Relaxed structures from a DFT study of gaseous PCl2Br; name: bromodichlorophosphine

They can include metastable forms and fragments. An ion may have rearranged or come apart. Learned potentials proposed many of the starting structures.

The neutral form of PCl2Br (1 Br, 2 Cl and 1 P atoms, singlet), relaxed in ωB97X-D3(BJ):
4
pbc="F F F"
P -0.581 -0.025 -0.441
Cl 1.074 -1.028 -1.081
Cl 0.224 1.819 -0.113
Br -0.717 -0.767 1.635

The cation of PCl2Br (1 Br, 2 Cl and 1 P atoms, charge +1, doublet), relaxed in ωB97X-D3(BJ):
4
pbc="F F F"
P -0.283 -0.072 -0.34
Cl 1.381 -0.929 -0.867
Cl -0.061 1.858 -0.257
Br -1.037 -0.857 1.463

The anion of PCl2Br (1 Br, 2 Cl and 1 P atoms, charge -1, doublet), relaxed in ωB97X-D3(BJ):
4
pbc="F F F"
P -0.114 -0.448 -0.151
Cl 1.147 -0.68 -2.023
Cl 0.194 1.588 -0.05
Br -1.227 -0.46 2.224
